Relaxed point defects in InHf3N2 (P63/mmc)

Each is one defect in a periodic cell, named by the atoms that it adds and removes. Nearby atoms may have rearranged, and its site needn't be the most stable one. Unless it was free, the lattice is the bulk crystal's, which may come from another functional.

Cl in place of one N atom (ClHf54In18N35), relaxed in PBEsol:
108
Lattice="-9.5564 0 0 4.7782 -8.2761 0 0 0 20.0675" pbc="T T T"
Hf -3.185 -5.517 0.008
Hf 0 -5.515 0.01
Hf 3.185 -5.517 0.008
Hf -4.778 -2.76 0.011
Hf -1.591 -2.76 0.01
Hf 1.591 -2.76 0.01
Hf -6.372 0.001 0.011
Hf -3.185 0.001 0.011
Hf 0 0 0.008
N -3.187 -7.356 1.302
N 0 -7.354 1.303
N 3.187 -7.356 1.302
N -4.778 -4.599 1.302
N -1.593 -4.598 1.304
N 1.593 -4.598 1.304
N -6.373 -1.84 1.303
N -3.184 -1.84 1.303
N 0 -1.839 1.304
Hf -4.778 -6.437 2.572
Hf -1.594 -6.437 2.57
Hf 1.594 -6.437 2.57
Hf -6.37 -3.679 2.57
Hf -3.186 -3.679 2.57
Hf 0 -3.678 2.571
Hf -7.964 -0.919 2.57
Hf -4.778 -0.92 2.566
Hf -1.593 -0.919 2.57
In -4.778 -8.272 5.003
In -6.368 -5.519 5.003
In -3.189 -5.519 5.003
In 0 -5.518 4.997
In -7.963 -2.758 4.997
In -4.778 -2.751 4.997
In -1.594 -2.758 4.997
In -6.364 -0.004 4.997
In -3.192 -0.004 4.997
Hf -4.778 -6.437 7.448
Hf -1.59 -6.446 7.426
Hf 1.59 -6.446 7.426
Hf -6.364 -3.671 7.426
Hf -3.192 -3.671 7.426
Hf 0 -3.678 7.432
Hf -7.954 -0.917 7.426
Hf -1.602 -0.917 7.426
Hf -4.778 -0.92 7.459
N -3.175 -7.362 8.715
N 0 -7.358 8.716
N 3.175 -7.362 8.715
N -4.778 -4.586 8.715
N -1.566 -4.582 8.691
N 1.566 -4.582 8.691
N 0 -1.871 8.691
N -6.37 -1.838 8.716
N -3.187 -1.838 8.716
Hf -3.083 -5.458 9.898
Hf 3.083 -5.458 9.898
Hf 0 -0.118 9.898
Hf -1.598 -8.273 10.025
Hf 1.598 -8.273 10.025
Hf 0 -5.525 10.033
Hf -7.957 -2.755 10.033
Hf -4.778 -2.765 10.025
Hf -1.599 -2.755 10.033
N -1.596 -6.428 11.312
N 1.596 -6.428 11.312
N -6.377 -3.685 11.312
N -3.179 -3.685 11.312
N 0 -3.678 11.323
N -7.973 -0.921 11.312
N -4.778 -0.92 11.315
N -1.584 -0.921 11.312
Cl -4.778 -6.437 11.427
Hf 0 -7.375 12.621
Hf -1.597 -4.6 12.599
Hf 1.597 -4.6 12.599
Hf -6.355 -1.83 12.621
Hf -3.202 -1.83 12.621
Hf 0 -1.834 12.599
Hf -3.022 -7.451 12.729
Hf 3.022 -7.451 12.729
Hf -4.778 -4.409 12.729
In -3.177 -5.512 15.082
In 0 -5.515 15.059
In 3.177 -5.512 15.082
In -1.591 -2.76 15.059
In 1.591 -2.76 15.059
In -4.778 -2.724 15.121
In -6.341 -0.018 15.121
In -3.216 -0.018 15.121
In 0 -0.01 15.082
Hf -3.188 -7.355 17.512
Hf 3.188 -7.355 17.512
Hf 0 -7.349 17.527
Hf -4.778 -4.6 17.512
Hf -1.591 -4.597 17.512
Hf 1.591 -4.597 17.512
Hf -6.378 -1.843 17.527
Hf -3.179 -1.843 17.527
Hf 0 -1.842 17.512
N -4.778 -6.437 18.785
N -1.596 -6.435 18.785
N 1.596 -6.435 18.785
N -6.371 -3.682 18.785
N -3.186 -3.682 18.785
N 0 -3.678 18.784
N -7.967 -0.918 18.785
N -4.778 -0.92 18.78
N -1.59 -0.918 18.785
